Relaxed structures: P63/mmc BN(0001) on Fd-3m Si(111)

7 cells of BN(0001) on 3 of Si(111), with [5-4-10] along [1-21]; the film is strained by +0.5% and +0.5% in the plane and +0.5% along its normal. The learned potential PET-MAD placed the film on the substrate, for up to three pairs of terminations. DFT then relaxed up to 6 Å on each side of the interface, with the rest of the substrate held and the rest of the film rigid, and the same atoms of each slab alone.

The interface (42 B, 3 H, 42 N and 48 Si atoms), relaxed in r2SCAN+rVV10:
135
Lattice="0 6.6516 0 -5.7604 -3.3258 0 0 0 57.6" pbc="T T F"
H -3.829 0.006 6.834
H -5.749 3.332 6.834
H -1.909 3.332 6.834
Si -3.832 0.004 8.328
Si -5.752 3.33 8.328
Si -1.911 3.33 8.328
Si -5.753 1.111 9.084
Si -1.913 1.111 9.084
Si -3.833 4.437 9.084
Si -5.751 1.112 11.433
Si -1.911 1.112 11.433
Si -3.831 4.438 11.433
Si -5.751 -1.106 12.212
Si -3.831 2.22 12.212
Si -1.911 5.546 12.212
Si -1.92 -1.109 14.559
Si -3.84 2.217 14.559
Si 0 2.217 14.559
Si -3.84 0 15.343
Si 0 0 15.343
Si -1.92 3.326 15.343
Si -3.84 0 17.695
Si 0 0 17.695
Si -1.92 3.326 17.695
Si -3.84 -2.217 18.479
Si -1.92 1.109 18.479
Si 0 4.434 18.479
Si -3.84 -2.217 20.83
Si -1.92 1.109 20.83
Si 0 4.434 20.83
Si -1.92 -1.109 21.614
Si -3.84 2.217 21.614
Si 0 2.217 21.614
Si -1.92 -1.109 23.966
Si -3.84 2.217 23.966
Si 0 2.217 23.966
Si -3.84 0 24.75
Si 0 0 24.75
Si -1.92 3.326 24.75
Si -3.844 0.003 27.103
Si -0.002 0 27.104
Si -1.927 3.328 27.103
Si -3.846 -2.208 27.879
Si -1.918 1.108 27.873
Si -0.01 4.43 27.876
Si -2.017 1.157 30.246
Si -5.684 1.16 30.251
Si -3.844 4.334 30.256
Si -0.008 2.216 30.633
Si -1.927 -1.107 30.668
Si -3.849 2.215 31.217
B -5.534 -2.54 34.231
N -3.342 -0.637 34.212
B -4.713 -0.161 34.23
N -0.872 -0.164 34.212
B -2.243 0.313 34.227
B -3.89 2.212 34.227
N -0.05 2.212 34.222
B -1.423 2.686 34.232
N -1.697 4.112 34.211
B -3.069 4.588 34.225
B -0.598 5.061 34.223
N -4.99 1.26 34.252
N -2.515 1.736 34.26
N -4.165 3.641 34.256
N -5.561 -2.537 37.467
B -3.366 -0.636 37.468
N -4.737 -0.161 37.467
B -0.897 -0.161 37.468
N -2.269 0.314 37.468
B -5.012 1.264 37.468
B -2.543 1.74 37.468
N -3.915 2.215 37.471
B -0.074 2.215 37.468
N -1.446 2.69 37.468
B -4.189 3.64 37.468
B -1.72 4.115 37.468
N -3.092 4.59 37.468
N -0.623 5.065 37.468
B -5.566 -2.539 40.705
N -3.372 -0.639 40.705
B -4.743 -0.164 40.705
N -0.903 -0.164 40.705
B -2.274 0.312 40.705
N -5.018 1.262 40.705
N -2.549 1.737 40.705
B -3.92 2.212 40.705
N -0.08 2.212 40.705
B -1.451 2.687 40.705
N -4.195 3.637 40.705
N -1.726 4.112 40.705
B -3.097 4.588 40.705
B -0.629 5.063 40.705
N -5.566 -2.539 43.957
B -3.372 -0.639 43.957
N -4.743 -0.164 43.957
B -0.903 -0.164 43.957
N -2.274 0.312 43.957
B -5.018 1.262 43.957
B -2.549 1.737 43.957
N -3.92 2.212 43.957
B -0.08 2.212 43.957
N -1.451 2.687 43.957
B -4.195 3.637 43.957
B -1.726 4.112 43.957
N -3.097 4.588 43.957
N -0.629 5.063 43.957
B -5.564 -2.541 47.324
N -3.369 -0.64 47.325
B -4.741 -0.166 47.324
N -0.901 -0.165 47.325
B -2.272 0.31 47.324
N -5.015 1.26 47.325
N -2.546 1.736 47.325
B -3.918 2.21 47.324
N -0.078 2.211 47.325
B -1.449 2.685 47.324
N -4.192 3.636 47.325
N -1.724 4.111 47.325
B -3.095 4.585 47.324
B -0.626 5.061 47.324
N -5.566 -2.555 50.679
B -3.372 -0.654 50.68
N -4.743 -0.179 50.679
B -0.903 -0.179 50.68
N -2.274 0.296 50.679
B -5.018 1.246 50.68
B -2.549 1.721 50.68
N -3.92 2.197 50.679
B -0.08 2.196 50.68
N -1.451 2.672 50.679
B -4.195 3.622 50.68
B -1.726 4.097 50.68
N -3.097 4.572 50.679
N -0.628 5.047 50.679

The strained slab of P63/mmc BN(0001) alone (42 B and 42 N atoms), relaxed in r2SCAN+rVV10:
84
Lattice="0 6.6516 0 -5.7604 -3.3258 0 0 0 30.24" pbc="T T F"
B -5.57 -2.519 6.775
N -3.376 -0.619 6.774
B -4.748 -0.143 6.774
N -0.907 -0.143 6.774
B -2.279 0.332 6.775
N -5.022 1.282 6.774
N -2.553 1.757 6.774
B -3.925 2.232 6.775
N -0.085 2.232 6.774
B -1.456 2.707 6.775
N -4.199 3.657 6.774
N -1.731 4.133 6.774
B -3.102 4.608 6.775
B -0.633 5.083 6.775
N -5.587 -2.53 10.118
B -3.392 -0.63 10.118
N -4.764 -0.154 10.118
B -0.923 -0.154 10.118
N -2.295 0.32 10.118
B -5.037 1.271 10.119
B -2.569 1.746 10.118
N -3.941 2.221 10.118
B -0.1 2.221 10.117
N -1.472 2.696 10.118
B -4.215 3.647 10.118
B -1.746 4.122 10.118
N -3.118 4.597 10.118
N -0.649 5.072 10.118
B -5.584 -2.523 13.49
N -3.389 -0.623 13.49
B -4.761 -0.148 13.49
N -0.921 -0.148 13.49
B -2.292 0.327 13.49
N -5.035 1.278 13.49
N -2.566 1.753 13.49
B -3.938 2.228 13.49
N -0.098 2.228 13.49
B -1.469 2.703 13.49
N -4.212 3.653 13.49
N -1.744 4.128 13.49
B -3.115 4.603 13.49
B -0.646 5.079 13.49
N -5.584 -2.523 16.743
B -3.389 -0.623 16.743
N -4.761 -0.148 16.743
B -0.921 -0.148 16.743
N -2.292 0.327 16.743
B -5.035 1.278 16.743
B -2.566 1.753 16.743
N -3.938 2.228 16.743
B -0.098 2.228 16.743
N -1.469 2.703 16.743
B -4.212 3.653 16.743
B -1.744 4.128 16.743
N -3.115 4.603 16.743
N -0.646 5.079 16.743
B -5.582 -2.525 20.11
N -3.387 -0.624 20.111
B -4.759 -0.15 20.11
N -0.918 -0.149 20.111
B -2.29 0.325 20.11
N -5.033 1.276 20.111
N -2.564 1.751 20.111
B -3.936 2.226 20.11
N -0.095 2.227 20.111
B -1.467 2.701 20.11
N -4.21 3.652 20.111
N -1.741 4.127 20.111
B -3.113 4.601 20.11
B -0.644 5.077 20.11
N -5.584 -2.539 23.465
B -3.389 -0.639 23.466
N -4.761 -0.163 23.465
B -0.921 -0.163 23.466
N -2.292 0.312 23.465
B -5.035 1.262 23.466
B -2.566 1.737 23.466
N -3.938 2.212 23.465
B -0.098 2.212 23.466
N -1.469 2.688 23.465
B -4.212 3.638 23.466
B -1.744 4.113 23.466
N -3.115 4.588 23.465
N -0.646 5.063 23.465
